Relaxed structures: IrSi on InGaP2(001)

The contact is strained to fit the semiconductor's face, in one or more orientations, and the learned potential PET-MAD chose the terminations. DFT then relaxed each cell, with the semiconductor's middle held.

A periodic cell with two interfaces (Ga20In20Ir36P45Si33), relaxed in r2SCAN:
154
Lattice="4.002 8.0041 0 -8.0041 4.002 0 -1.6006 4.4931 36.4026" pbc="T T T"
P -6.003 4.002 0
P -2.001 4.002 0
P 2.001 4.002 0
P -2.001 8.004 0
P 2.001 8.004 0
In -2.001 2.001 1.549
In -6.003 6.003 1.549
In -2.001 6.003 1.549
In 2.001 6.003 1.549
In -2.001 10.005 1.549
P 0 2.001 3.098
P -4.002 6.003 3.098
P 0 6.003 3.098
P -4.002 10.005 3.098
P 0 10.005 3.098
Ga -4.002 4.002 4.406
Ga 0 4.002 4.406
Ga -4.002 8.004 4.406
Ga 0 8.004 4.406
Ga -4.002 12.006 4.406
P -5.997 3.941 5.725
P -2.011 3.991 5.699
P -6.003 8.024 5.712
P -1.983 7.982 5.704
P 2.001 8.003 5.757
In -5.997 5.988 7.192
In -1.976 5.98 7.248
In -2.1 2.029 7.292
In 2.009 5.988 7.326
In -1.873 9.936 7.302
P -0.019 2.113 8.695
P -4.005 5.769 8.752
P -3.888 9.74 8.789
P -0.038 6.169 8.869
P 0.022 9.989 9.063
Ga -3.938 11.951 9.668
Ga 0.012 4.141 10.047
Ga -3.957 7.617 10.143
Ga -4.111 3.991 10.399
Ga -0.02 8.049 10.53
P 2.296 7.586 11.126
P -5.907 8.102 11.31
P -2.355 12.276 11.334
P -2.706 6.734 12.043
Si -0.943 4.101 12.247
P 2.664 9.414 12.233
Si -2.781 10.262 12.423
Ir -7.109 6.219 12.591
Ir -3.233 4.426 12.755
Ir -1.195 8.334 12.767
Ir -5.288 10.071 12.897
Si 0.623 10.007 13.139
Si -5.413 7.718 13.513
Si 0.668 7.131 13.688
Si -5.393 5.111 13.847
Ir 0.431 4.608 14.142
Ir -3.457 6.684 14.283
Ir 2.653 8.53 14.386
Ir -1.402 10.658 14.372
Si -1.876 4.768 14.741
Si -3.807 10.768 14.757
Si -0.32 2.6 15.185
Si -2.332 8.628 15.182
Ir -0.744 6.756 15.553
Ir -4.789 8.762 15.605
Ir 1.258 10.747 15.571
Ir -2.714 12.693 15.783
Si -4.913 6.268 16.218
Si 1.101 8.281 16.169
Si -6.873 9.634 16.557
Si -0.762 11.616 16.614
Ir -2.951 5.186 17.011
Ir -0.944 9.154 17.049
Ir -4.968 11.173 17.039
Ir -6.978 7.151 17.074
Si -1.409 3.224 17.561
Si -3.384 9.274 17.571
Si -1.833 7.106 17.933
Si -3.827 13.121 18.031
Ir -0.26 5.194 18.45
Ir -4.269 7.249 18.447
Ir 1.788 9.195 18.539
Ir -2.23 11.211 18.484
Si -6.388 10.714 18.95
Si -4.314 4.769 19
Si -0.264 10.137 19.348
Si -6.401 8.057 19.408
Ir -0.439 7.643 19.803
Ir -2.405 3.63 19.917
Ir -6.424 5.59 19.948
Ir -4.516 9.629 19.902
Si -2.842 7.696 20.329
Si -4.888 13.712 20.452
Si -1.247 5.605 20.832
Si -3.368 11.564 20.78
Ir -1.737 9.738 21.158
Ir -3.669 5.662 21.33
Ir -7.768 7.62 21.42
Ir -5.753 11.673 21.44
Si -5.91 9.197 21.789
Si 0.168 11.223 21.801
Si -5.704 6.63 22.129
Si 0.114 8.532 22.07
Ir -3.881 8.155 22.569
Ir -1.912 12.166 22.616
Ir 0.068 5.974 22.87
Ir 2.008 10.144 22.856
Si -2.382 6.268 23.243
Si -4.305 12.311 23.275
Si -2.734 10.081 23.569
P -0.837 4 23.788
Ir -1.3 8.278 23.884
Ir -5.172 10.201 23.932
Ir -7.154 6.322 23.985
Ir -3.329 4.342 24.22
P -5.17 7.86 24.549
P 0.687 9.299 24.605
P 0.857 7.125 24.821
P -1.642 12.598 24.863
In -3.638 6.37 26.225
In -3.744 10.579 26.311
In -7.547 7.127 26.612
In 0.498 10.887 26.6
In -7.622 9.906 26.954
P -1.666 10.515 27.923
P -5.534 6.464 28.043
P -1.77 6.528 28.047
P -5.544 14.512 28.108
P -5.507 10.503 28.187
Ga -1.616 8.538 29.314
Ga -1.656 12.489 29.33
Ga -1.667 4.517 29.409
Ga -5.502 8.446 29.409
Ga -5.61 12.511 29.421
P -7.593 8.506 30.66
P -3.543 8.499 30.723
P 0.368 8.5 30.67
P -3.606 12.505 30.704
P 0.336 12.483 30.694
In -3.602 6.494 32.238
In -7.604 10.496 32.238
In -3.602 10.496 32.238
In 0.4 10.496 32.238
In -3.602 14.498 32.238
P -5.603 6.494 33.787
P -1.601 6.494 33.787
P -5.603 10.496 33.787
P -1.601 10.496 33.787
P -5.603 14.498 33.787
Ga -1.601 4.493 35.095
Ga -5.603 8.495 35.095
Ga -1.601 8.495 35.095
Ga -5.603 12.497 35.095
Ga -1.601 12.497 35.095

A periodic cell with two interfaces (Ga20In21Ir48P45Si40), relaxed in r2SCAN:
174
Lattice="4.002 8.0041 0 -8.0041 4.002 0 0.1984 -4.1074 39.727" pbc="T T T"
P -6.003 4.002 0
P -2.001 4.002 0
P 2.001 4.002 0
P -2.001 8.004 0
P 2.001 8.004 0
In -2.001 2.001 1.549
In -6.003 6.003 1.549
In -2.001 6.003 1.549
In 2.001 6.003 1.549
In -2.001 10.005 1.549
P -4.002 2.001 3.098
P 0 2.001 3.098
P -4.002 6.003 3.098
P 0 6.003 3.098
P -4.002 10.005 3.098
Ga 0 0 4.406
Ga -4.002 4.002 4.406
Ga 0 4.002 4.406
Ga -4.002 8.004 4.406
Ga 0 8.004 4.406
P -5.974 3.962 5.694
P -2.014 4.003 5.724
P 1.99 3.974 5.742
P -2.003 7.995 5.711
P 1.961 8.056 5.689
In 1.847 6.051 7.194
In -2.055 2.022 7.307
In -5.962 5.917 7.271
In -2.034 6.005 7.275
In -1.969 9.985 7.28
P -4.102 10.218 8.597
P 0 1.896 8.725
P -4.032 1.74 8.91
P -0.087 5.95 8.886
P -3.976 6.045 8.861
Ga -4.176 8.224 9.713
Ga 0.058 3.893 9.954
Ga -0.242 -0.005 10.156
Ga -0.255 7.787 10.377
Ga -4.382 2.43 11.119
P 2.017 3.894 11.175
P -2.412 8.537 11.188
P -1.492 2.824 11.378
In -3.703 5.478 11.425
P 2.017 7.366 11.896
P -6.908 4.453 12.071
Ir -6.164 2.324 12.905
Ir 2.41 5.283 12.948
Ir -5.765 6.391 12.931
Ir -0.967 1.219 12.98
Ir -3.043 3.326 12.994
Ir 0.077 8.271 12.955
Ir -0.349 4.051 13.076
Ir -2.758 7.414 13.126
Si -0.228 -0.962 13.943
Si -5.076 4.223 13.971
Si -2.132 5.3 13.997
Si 0.538 6.151 13.957
Si -2.726 1.605 14.748
Si -4.637 7.722 14.692
Si 0.344 2.584 14.784
Si -1.67 8.747 14.768
Ir -6.356 2.845 15.721
Ir -5.612 5.784 15.747
Ir -0.758 0.678 15.754
Ir -3.376 3.773 15.767
Ir -0.397 4.757 15.825
Ir 2.591 5.78 15.762
Ir 0.208 7.714 15.802
Ir -2.68 6.778 15.855
Si -4.421 1.883 16.802
Si -1.417 2.822 16.768
Si 1.595 3.867 16.777
Si -3.433 8.932 16.793
Si -1.951 -0.647 17.544
Si 1.074 0.424 17.51
Si -3.896 5.39 17.542
Si -0.927 6.339 17.582
Ir -0.928 1.26 18.546
Ir -6.2 2.288 18.529
Ir -3.208 3.26 18.546
Ir -3.932 0.275 18.573
Ir 2.147 2.308 18.561
Ir -0.24 4.22 18.591
Ir 2.764 5.251 18.581
Ir -2.882 7.324 18.602
Si -0.186 -0.843 19.558
Si -5.188 4.197 19.564
Si -2.195 5.169 19.6
Si 0.804 6.129 19.608
Si -2.721 1.648 20.309
Si 0.308 2.62 20.35
Si -1.693 8.701 20.315
Si -4.669 7.683 20.362
Ir -0.785 0.718 21.333
Ir -6.377 2.831 21.318
Ir -3.433 3.792 21.323
Ir -3.746 -0.281 21.35
Ir -0.438 4.744 21.377
Ir -5.696 5.784 21.363
Ir 2.643 5.789 21.396
Ir -2.667 6.775 21.372
Si -4.431 1.86 22.35
Si -1.466 2.838 22.351
Si 1.56 3.912 22.393
Si -3.393 8.905 22.383
Si 1.054 0.43 23.099
Si -3.918 5.428 23.108
Si -0.933 6.31 23.142
Si -1.933 -0.662 23.166
Ir -3.946 0.239 24.098
Ir -0.926 1.264 24.116
Ir -6.183 2.272 24.102
Ir -3.252 3.258 24.086
Ir 2.119 2.357 24.181
Ir -0.327 4.181 24.178
Ir 2.88 5.266 24.237
Ir -2.859 7.311 24.159
Si -5.226 4.241 25.083
Si -0.128 -0.802 25.188
Si -2.244 5.183 25.214
Si 0.822 6.04 25.152
Si -5.519 0.722 25.935
Si -2.91 1.647 25.873
Si 0.212 2.562 25.918
Si -4.566 7.62 25.953
Ir -3.582 -0.437 26.861
Ir -1.002 0.715 26.906
Ir -6.228 2.858 26.898
Ir -3.586 3.8 26.856
Ir 2.22 1.855 27.018
Ir -2.538 6.892 27.001
Ir -0.588 4.633 27.059
Ir 2.842 5.837 27.104
P -1.716 2.828 27.849
P 1.495 4.026 27.798
P -7.183 0.904 27.915
P -5.109 4.126 28.541
P -2.106 -0.425 28.623
In -1.523 5.978 29.301
In -5.896 2.02 29.855
In 2.293 2.357 29.857
In -1.772 1.733 30.092
In 2.268 5.455 30.059
P -3.586 5.96 31.223
P 0.108 5.859 31.331
P -3.886 1.868 31.409
P 0.311 1.899 31.43
P 0.235 -2.093 31.534
Ga -3.814 3.984 32.609
Ga -3.813 -0.159 32.679
Ga 0.157 3.91 32.716
Ga -3.715 7.83 32.711
Ga 0.219 -0.074 32.776
P -5.765 -0.118 34.043
P -1.817 -0.096 34.006
P -5.766 3.906 34.013
P -1.842 3.894 33.999
P 2.218 3.896 33.982
In -1.803 -2.106 35.562
In -5.805 1.896 35.562
In -1.803 1.896 35.562
In 2.199 1.896 35.562
In -1.803 5.898 35.562
P 0.198 -2.106 37.111
P -3.804 1.896 37.111
P 0.198 1.896 37.111
P -3.804 5.898 37.111
P 0.198 5.898 37.111
Ga -3.804 -0.105 38.419
Ga 0.198 -0.105 38.419
Ga -3.804 3.897 38.419
Ga 0.198 3.897 38.419
Ga -3.804 7.899 38.419

A periodic cell with two interfaces (Ga21In25Ir60P49Si52), relaxed in r2SCAN:
207
Lattice="4.002 4.002 0 -12.0061 12.0061 0 2.4037 -2.6146 39.4987" pbc="T T T"
P -2.001 4.002 0
P 2.001 4.002 0
P -6.003 8.004 0
P -2.001 8.004 0
P -10.005 12.006 0
P -6.003 12.006 0
In -2.001 2.001 1.549
In 2.001 2.001 1.549
In -6.003 6.003 1.549
In -2.001 6.003 1.549
In -10.005 10.005 1.549
In -6.003 10.005 1.549
P 0 2.001 3.098
P -4.002 6.003 3.098
P 0 6.003 3.098
P -8.004 10.005 3.098
P -4.002 10.005 3.098
P -8.004 14.007 3.098
Ga 0 0 4.406
Ga -4.002 4.002 4.406
Ga 0 4.002 4.406
Ga -8.004 8.004 4.406
Ga -4.002 8.004 4.406
Ga -8.004 12.006 4.406
P -1.978 3.995 5.713
P 2.017 3.96 5.677
P -6.016 8 5.732
P -5.99 11.973 5.686
P -1.991 7.985 5.779
P -10.038 12.053 5.774
In 1.825 5.961 7.22
In -6.265 13.984 7.208
In 2.45 2.057 7.329
In -1.526 5.929 7.344
In -6.002 6.037 7.342
In -6.018 9.996 7.291
P -3.801 5.774 8.668
P -8.193 10.338 8.661
P -4.104 9.935 8.978
Ga -7.557 12.786 9.28
P 1.591 3.082 9.548
P -0.111 4.69 9.602
Ga -3.213 7.928 9.725
In -1.305 1.731 9.816
Ga 0.054 7.826 10.014
P -11.118 11.173 10.385
Si -8.293 9.1 10.521
Ir -8.789 11.41 10.999
Ir 1.059 1.473 11.114
Ir -4.503 10.871 11.076
Ir -1.693 4.058 11.164
Ir -3.934 6.136 11.273
Ir -6.082 8.507 11.296
Ir -6.464 13.149 11.549
Ir 2.946 3.536 11.558
Ir 0.411 5.857 11.581
Ir -1.728 7.997 11.733
Si -2.404 10.18 11.658
Si -6.717 10.708 12.279
Si 0.371 3.441 12.412
Si -4.122 8.134 12.585
Si -9.117 13.145 12.554
Si -1.929 5.798 12.673
Si 0.229 0.789 13.315
Si -2.243 3.084 13.292
Si -9.412 10.436 13.295
Si -4.454 5.42 13.524
Si -6.783 8.099 13.521
Ir -2.92 9.601 14.039
Ir -5.259 11.859 13.975
Ir 4.16 2.408 14.075
Ir 1.748 4.647 14.072
Ir -0.549 6.995 14.24
Ir -0.306 2.709 14.613
Ir -7.468 10.082 14.567
Ir 2.208 0.35 14.732
Ir -4.815 7.482 14.793
Ir -2.505 4.982 14.858
Si -7.216 12.467 15.419
Si 2.245 2.786 15.511
Si -4.872 10.044 15.467
Si -0.064 5.103 15.596
Si -2.42 7.635 15.576
Si -1.472 1.384 16.269
Si -8.602 8.682 16.257
Si 0.93 -0.933 16.401
Si -6.187 6.288 16.394
Si 0.183 7.728 16.519
Ir 0.896 1.557 17.137
Ir -6.168 8.785 17.092
Ir -1.278 3.724 17.209
Ir -8.482 11.179 17.162
Ir -3.705 6.401 17.262
Ir -6.462 13.152 17.638
Ir 2.932 3.535 17.732
Ir -1.735 8.424 17.745
Ir -4.14 10.756 17.677
Ir 0.722 5.733 17.805
Si 2.912 1.048 18.48
Si -1.812 5.726 18.508
Si -6.622 10.675 18.509
Si -4.25 8.293 18.55
Si 0.581 3.384 18.684
Si -6.861 7.989 19.328
Si 0.268 0.79 19.388
Si -2.044 3.102 19.432
Si -9.241 10.438 19.389
Si -4.443 5.654 19.462
Ir 4.18 2.362 20.147
Ir -5.31 11.938 20.121
Ir -0.543 7.057 20.158
Ir -2.952 9.521 20.231
Ir 1.867 4.661 20.302
Ir -2.522 5.019 20.727
Ir -7.253 9.882 20.734
Ir 2.168 0.372 20.761
Ir -5.02 7.587 20.807
Ir -0.137 2.668 20.886
Si -7.284 12.406 21.441
Si -2.495 7.537 21.512
Si -0.098 5.162 21.602
Si -4.857 10.044 21.569
Si 2.334 2.754 21.657
Si -3.833 3.787 22.339
Si -8.605 8.658 22.322
Si 0.958 -0.962 22.399
Si -1.485 1.419 22.54
Si -6.226 6.196 22.485
Ir -8.556 11.069 23.104
Ir -3.688 6.172 23.197
Ir -1.461 3.949 23.278
Ir -6.101 8.779 23.328
Ir 1.083 1.566 23.43
Ir -6.561 13.052 23.675
Ir 0.536 5.953 23.844
Ir -1.696 8.183 23.822
Ir -4.185 10.84 23.767
Ir 3.113 3.517 23.852
Si -4.113 8.241 24.479
Si 3.051 0.994 24.566
Si -6.633 10.7 24.578
Si 0.535 3.517 24.654
Si -1.827 5.841 24.719
Si -9.315 10.279 25.243
Si -2.197 3.186 25.456
Si -4.484 5.373 25.463
Si -6.824 8.034 25.475
Si 0.292 0.78 25.579
Ir -2.928 9.675 26.107
Ir 4.407 2.172 26.211
Ir 1.763 4.804 26.32
Ir -5.455 12.027 26.254
Ir -0.527 6.998 26.48
Ir 2.478 0.081 26.71
Ir -4.473 7.348 26.698
Ir -7.499 10.084 26.75
Ir -0.364 2.946 26.889
Ir -2.492 5.061 26.921
P -2.361 7.952 27.49
P 2.943 3.285 27.559
P -7.341 12.318 27.603
P -4.289 10.659 27.669
P -0.102 5.105 27.752
P -5.72 8.94 27.762
P 1.335 1.74 27.901
In -3.654 3.832 29.196
In 0.386 -0.252 29.627
In -3.508 6.837 29.566
In -7.559 7.952 29.75
In -7.626 10.915 29.744
In 0.279 3.569 29.812
P -1.816 3.358 31.117
P -5.507 7.36 31.13
P -1.486 7.355 31.058
P 2.345 -0.603 31.183
P 2.376 3.458 31.222
P -5.598 11.401 31.222
Ga -1.599 5.388 32.422
Ga -1.595 9.342 32.415
Ga 2.364 1.415 32.487
Ga 2.334 5.441 32.52
Ga -5.515 9.364 32.478
Ga -5.669 13.387 32.51
P 0.363 1.399 33.784
P 4.353 1.393 33.803
P -3.597 5.392 33.76
P 0.352 5.381 33.806
P -7.592 9.391 33.755
P -3.551 9.384 33.794
In 0.403 3.388 35.334
In 4.405 3.388 35.334
In -3.599 7.39 35.334
In 0.403 7.39 35.334
In -7.601 11.392 35.334
In -3.599 11.393 35.334
P 2.404 -0.614 36.883
P -1.598 3.388 36.883
P 2.404 3.388 36.883
P -5.6 7.39 36.883
P -1.598 7.39 36.883
P -5.6 11.392 36.883
Ga 2.404 1.387 38.191
Ga -1.598 5.389 38.191
Ga 2.404 5.389 38.191
Ga -5.6 9.391 38.191
Ga -1.598 9.392 38.191
Ga -5.6 13.393 38.191
